Relaxed structures: I41/a ZrGeO4(112) on F-43m CdTe(110)

2 cells of ZrGeO4(112) on 3 of CdTe(110), with [11-1] along [001]; the film is strained by +3.6% and +0.5% in the plane and −1.8% along its normal. The learned potential PET-MAD placed the film on the substrate, for up to three pairs of terminations. DFT then relaxed up to 6 Å on each side of the interface, with the rest of the substrate held and the rest of the film rigid, and the same atoms of each slab alone.

The interface (30 Cd, 28 Ge, 112 O, 30 Te and 28 Zr atoms), relaxed in r2SCAN+rVV10:
228
Lattice="0 6.5269 0 -13.8457 0 0 0 0 56" pbc="T T F"
Te -9.233 5.041 7.076
Te -4.618 5.041 7.076
Te -0.002 5.041 7.076
Cd -11.542 3.733 7.882
Cd -6.927 3.733 7.882
Cd -2.311 3.733 7.882
Cd -9.231 6.459 9.496
Cd -4.616 6.459 9.496
Cd -0.001 6.459 9.496
Te -11.541 1.579 9.624
Te -6.926 1.579 9.624
Te -2.31 1.579 9.624
Cd -11.538 3.264 11.887
Cd -6.923 3.264 11.887
Cd -2.308 3.264 11.887
Te -9.23 4.895 11.887
Te -4.615 4.895 11.887
Te 0 4.895 11.887
Cd -9.23 0 14.194
Cd -4.615 0 14.194
Cd 0 0 14.194
Te -11.538 1.632 14.194
Te -6.923 1.632 14.194
Te -2.308 1.632 14.194
Cd -11.538 3.264 16.502
Cd -6.923 3.264 16.502
Cd -2.308 3.264 16.502
Te -9.23 4.895 16.502
Te -4.615 4.895 16.502
Te 0 4.895 16.502
Cd -9.23 0 18.809
Cd -4.615 0 18.809
Cd 0 0 18.809
Te -11.538 1.632 18.809
Te -6.923 1.632 18.809
Te -2.308 1.632 18.809
Cd -11.538 3.264 21.117
Cd -6.923 3.264 21.117
Cd -2.308 3.264 21.117
Te -9.23 4.895 21.117
Te -4.615 4.895 21.117
Te 0 4.895 21.117
Cd -9.23 0 23.425
Cd -4.615 0 23.425
Cd 0 0 23.425
Te -11.538 1.632 23.425
Te -6.923 1.632 23.425
Te -2.308 1.632 23.425
Cd -6.84 3.456 25.501
Te -0.002 4.736 25.641
Te -9.277 4.802 25.615
Cd -2.414 3.241 25.753
Te -4.593 5.035 25.819
Cd -11.526 3.155 25.878
Cd -0.235 0.044 27.666
Te -7.109 1.99 27.842
Cd -8.891 6.409 27.789
Te -11.41 1.219 28.008
Cd -4.906 0.268 28.07
Te -2.433 1.705 28.053
O -6.417 6.178 29.703
O -13.584 6.229 29.785
O -9.172 6.18 30.035
O -11.1 4.135 30.069
O -4.172 4.124 30.138
O -2.411 6.269 30.331
O -7.993 3.66 30.525
O -1.07 3.704 30.539
Ge -11.314 1.276 30.683
Ge -9.529 4.564 30.734
Zr -7.785 1.159 30.803
Zr -6.053 4.615 30.821
Ge -2.605 4.601 30.789
Zr -0.899 1.103 30.885
O -5.838 2.149 30.899
O -12.818 2.201 30.938
Zr -12.991 4.609 30.861
O -9.766 1.855 31.408
Ge -4.428 1.372 31.519
O -2.791 1.947 31.61
O -11.61 6.297 31.642
O -4.721 6.214 31.821
O -7.447 6.009 32.017
O -0.496 5.971 32.104
O -9.827 4.439 32.52
O -2.916 4.423 32.589
O -7.614 2.058 32.891
O -12.632 4.202 32.925
O -5.761 4.219 32.939
O -0.628 2.051 32.963
O -4.608 1.785 33.35
O -11.434 1.699 33.504
Zr -9.564 2.64 33.623
Ge -12.935 2.621 33.655
Ge -6.162 2.686 33.67
Zr -2.509 2.686 33.673
Zr -11.218 5.865 33.662
Ge -7.784 5.868 33.739
Zr -4.293 5.733 33.78
Ge -0.872 5.893 33.802
O -9.298 0.256 33.883
O -2.406 0.264 33.908
O -6.239 6.436 34.438
O -8.06 4.267 34.474
O -1.179 4.286 34.508
O -13.158 6.429 34.461
O -10.88 4.037 34.823
O -3.98 3.96 34.84
O -13.293 2.493 35.396
O -6.371 2.493 35.396
O -9.17 2.242 35.733
O -2.247 2.242 35.733
O -11.03 0.091 35.799
O -4.107 0.091 35.799
O -7.977 6.277 36.322
O -1.054 6.277 36.322
Zr -12.978 0.678 36.505
Ge -9.49 0.664 36.486
Zr -6.055 0.678 36.505
Ge -2.567 0.664 36.486
Zr -7.751 3.893 36.545
Zr -0.829 3.893 36.545
Ge -11.237 3.907 36.563
Ge -4.314 3.907 36.563
O -12.75 4.817 36.729
O -5.827 4.817 36.729
O -11.561 2.33 37.318
O -4.638 2.33 37.318
O -9.697 4.477 37.25
O -2.774 4.477 37.25
O -7.434 2.076 37.653
O -0.511 2.076 37.653
O -9.832 0.544 38.226
O -2.909 0.544 38.226
O -12.631 0.293 38.562
O -5.709 0.293 38.562
O -7.569 4.67 38.629
O -0.646 4.67 38.629
O -11.438 4.328 39.152
O -4.515 4.328 39.152
Ge -12.951 5.242 39.316
Ge -6.028 5.242 39.316
Zr -9.516 5.256 39.335
Zr -2.593 5.256 39.335
Zr -11.213 1.944 39.375
Zr -4.29 1.944 39.375
Ge -7.776 1.958 39.393
Ge -0.853 1.958 39.393
O -9.288 2.869 39.559
O -2.366 2.869 39.559
O -8.1 0.381 40.148
O -1.177 0.381 40.148
O -13.158 2.528 40.08
O -6.235 2.528 40.08
O -10.895 0.128 40.483
O -3.973 0.128 40.483
O -13.293 5.122 41.056
O -6.371 5.122 41.056
O -9.17 4.872 41.392
O -2.247 4.872 41.392
O -11.03 2.721 41.459
O -4.107 2.721 41.459
O -7.977 2.379 41.982
O -1.054 2.379 41.982
Ge -9.49 3.293 42.146
Ge -2.567 3.293 42.146
Ge -11.237 0.009 42.223
Ge -4.314 0.009 42.223
Zr -12.978 3.308 42.165
Zr -6.055 3.308 42.165
Zr -7.751 6.522 42.205
Zr -0.829 6.522 42.205
O -12.75 0.92 42.389
O -5.827 0.92 42.389
O -9.697 0.579 42.91
O -2.774 0.579 42.91
O -11.561 4.959 42.978
O -4.638 4.959 42.978
O -7.434 4.706 43.313
O -0.511 4.706 43.313
O -9.831 3.219 43.879
O -2.908 3.219 43.879
O -12.644 2.917 44.22
O -5.721 2.917 44.22
O -7.573 0.768 44.251
O -0.65 0.768 44.251
O -11.398 0.4 44.806
O -4.475 0.4 44.806
Ge -12.927 1.296 44.916
Ge -6.005 1.296 44.916
Zr -9.51 1.444 44.975
Zr -2.587 1.444 44.975
Ge -7.684 4.481 45.039
Ge -0.761 4.481 45.039
Zr -11.265 4.503 45.087
Zr -4.342 4.503 45.087
O -9.205 5.403 45.385
O -2.282 5.403 45.385
O -8.069 2.963 45.803
O -1.146 2.963 45.803
O -13.15 5.134 45.785
O -6.228 5.134 45.785
O -10.903 2.742 46.171
O -3.98 2.742 46.171
O -13.285 1.215 46.62
O -6.362 1.215 46.62
O -9.076 0.934 46.941
O -2.153 0.934 46.941
O -10.989 5.243 47.162
O -4.066 5.243 47.162
Ge -9.33 5.764 47.268
Ge -2.407 5.764 47.268
Zr -7.712 2.493 47.94
Zr -0.789 2.493 47.94
O -7.926 4.987 47.894
O -1.003 4.987 47.894
Zr -12.923 6.171 47.899
Zr -6 6.171 47.899
Ge -11.18 2.555 48.009
Ge -4.257 2.555 48.009
O -12.702 3.469 48.287
O -5.779 3.469 48.287
O -11.429 0.886 48.503
O -4.506 0.886 48.503
O -9.596 3.024 48.592
O -2.674 3.024 48.592
O -7.191 0.884 48.944
O -0.268 0.884 48.944

The strained slab of I41/a ZrGeO4(112) alone (28 Ge, 112 O and 28 Zr atoms), relaxed in r2SCAN+rVV10:
168
Lattice="0 6.5269 0 -13.8457 0 0 0 0 33.6" pbc="T T F"
O -13.559 6.296 7.208
O -6.637 6.296 7.208
O -11.149 4.157 7.57
O -4.226 4.157 7.57
O -9.331 6.306 7.668
O -2.408 6.305 7.668
O -8.042 3.724 7.872
O -1.119 3.724 7.872
Zr -7.818 1.015 8.246
Zr -0.895 1.015 8.246
Ge -9.568 4.633 8.15
Ge -2.645 4.633 8.15
Zr -13.04 4.69 8.211
Zr -6.117 4.69 8.211
O -12.811 2.193 8.271
O -5.889 2.192 8.27
Ge -11.402 1.417 8.877
Ge -4.479 1.417 8.877
O -9.75 1.952 8.998
O -2.828 1.952 8.998
O -11.67 6.252 9.223
O -4.747 6.252 9.223
O -7.461 5.969 9.53
O -0.538 5.969 9.53
O -9.834 4.446 9.987
O -2.911 4.447 9.987
O -7.59 2.057 10.369
O -0.668 2.057 10.369
O -12.676 4.227 10.36
O -5.753 4.227 10.36
O -11.537 1.78 10.766
O -4.614 1.78 10.766
Ge -13.055 2.703 11.114
Zr -9.477 2.688 11.066
Ge -6.132 2.703 11.114
Zr -2.554 2.688 11.066
Zr -11.231 5.748 11.179
Zr -4.308 5.748 11.179
Ge -7.812 5.891 11.235
Ge -0.889 5.891 11.235
O -9.34 0.26 11.352
O -2.417 0.26 11.351
O -8.093 4.272 11.939
O -1.17 4.272 11.939
O -13.171 6.427 11.905
O -6.249 6.427 11.905
O -10.917 3.967 12.275
O -3.994 3.967 12.275
O -13.307 2.485 12.842
O -6.384 2.485 12.842
O -11.043 0.083 13.245
O -4.121 0.083 13.245
O -9.183 2.234 13.178
O -2.26 2.234 13.178
O -7.99 6.268 13.768
O -1.067 6.268 13.768
Ge -9.503 0.656 13.932
Ge -2.58 0.656 13.932
Zr -12.991 0.67 13.951
Zr -6.068 0.67 13.951
Ge -11.251 3.898 14.009
Zr -7.765 3.884 13.991
Ge -4.328 3.898 14.009
Zr -0.842 3.884 13.991
O -12.763 4.809 14.175
O -5.84 4.809 14.175
O -9.71 4.468 14.696
O -2.787 4.468 14.696
O -11.574 2.321 14.764
O -4.652 2.321 14.764
O -7.447 2.068 15.099
O -0.524 2.068 15.099
O -9.845 0.536 15.672
O -2.922 0.536 15.672
O -12.645 0.285 16.008
O -5.722 0.285 16.008
O -7.582 4.661 16.075
O -0.659 4.661 16.075
O -11.451 4.319 16.598
O -4.529 4.319 16.598
Zr -11.226 1.936 16.82
Ge -7.789 1.95 16.839
Zr -4.303 1.936 16.82
Ge -0.866 1.95 16.839
Ge -12.964 5.234 16.762
Zr -9.529 5.248 16.781
Ge -6.041 5.234 16.762
Zr -2.607 5.248 16.781
O -9.302 2.86 17.005
O -2.379 2.86 17.005
O -13.171 2.52 17.526
O -6.249 2.52 17.526
O -8.113 0.372 17.594
O -1.19 0.372 17.594
O -10.909 0.119 17.929
O -3.986 0.119 17.929
O -13.307 5.114 18.502
O -6.384 5.114 18.502
O -9.183 4.863 18.838
O -2.26 4.863 18.838
O -11.043 2.712 18.905
O -4.121 2.712 18.905
O -7.99 2.371 19.428
O -1.067 2.371 19.428
Zr -12.991 3.299 19.611
Ge -9.503 3.285 19.592
Zr -6.068 3.299 19.611
Ge -2.58 3.285 19.592
Ge -11.251 0.001 19.669
Ge -4.328 0.001 19.669
Zr -7.765 6.514 19.651
Zr -0.842 6.514 19.651
O -12.763 0.911 19.835
O -5.84 0.911 19.835
O -9.71 0.571 20.356
O -2.787 0.571 20.356
O -11.574 4.95 20.424
O -4.652 4.95 20.424
O -7.447 4.697 20.759
O -0.524 4.697 20.759
O -9.844 3.21 21.325
O -2.921 3.21 21.325
O -7.586 0.759 21.697
O -0.664 0.759 21.697
O -12.657 2.909 21.666
O -5.735 2.909 21.666
O -11.411 0.391 22.252
O -4.488 0.391 22.252
Ge -12.941 1.288 22.362
Ge -6.018 1.288 22.362
Zr -9.523 1.435 22.421
Zr -2.6 1.435 22.421
Zr -11.278 4.495 22.532
Ge -7.697 4.473 22.485
Zr -4.356 4.495 22.532
Ge -0.774 4.473 22.485
O -9.218 5.394 22.831
O -2.296 5.394 22.831
O -8.082 2.955 23.249
O -1.159 2.955 23.249
O -13.164 5.125 23.232
O -6.241 5.125 23.232
O -10.916 2.734 23.617
O -3.993 2.734 23.617
O -13.298 1.207 24.066
O -6.375 1.207 24.066
O -9.089 0.926 24.387
O -2.166 0.926 24.387
O -11.002 5.234 24.608
O -4.08 5.234 24.608
Ge -9.343 5.755 24.714
Ge -2.42 5.755 24.714
O -7.939 4.978 25.34
O -1.016 4.978 25.34
Zr -12.936 6.163 25.345
Zr -6.013 6.163 25.345
Zr -7.725 2.484 25.386
Zr -0.802 2.484 25.386
Ge -11.193 2.547 25.455
Ge -4.27 2.547 25.455
O -12.715 3.46 25.733
O -5.792 3.46 25.733
O -11.442 0.878 25.949
O -4.519 0.878 25.949
O -9.61 3.016 26.038
O -2.687 3.016 26.038
O -7.204 0.876 26.39
O -0.281 0.876 26.39
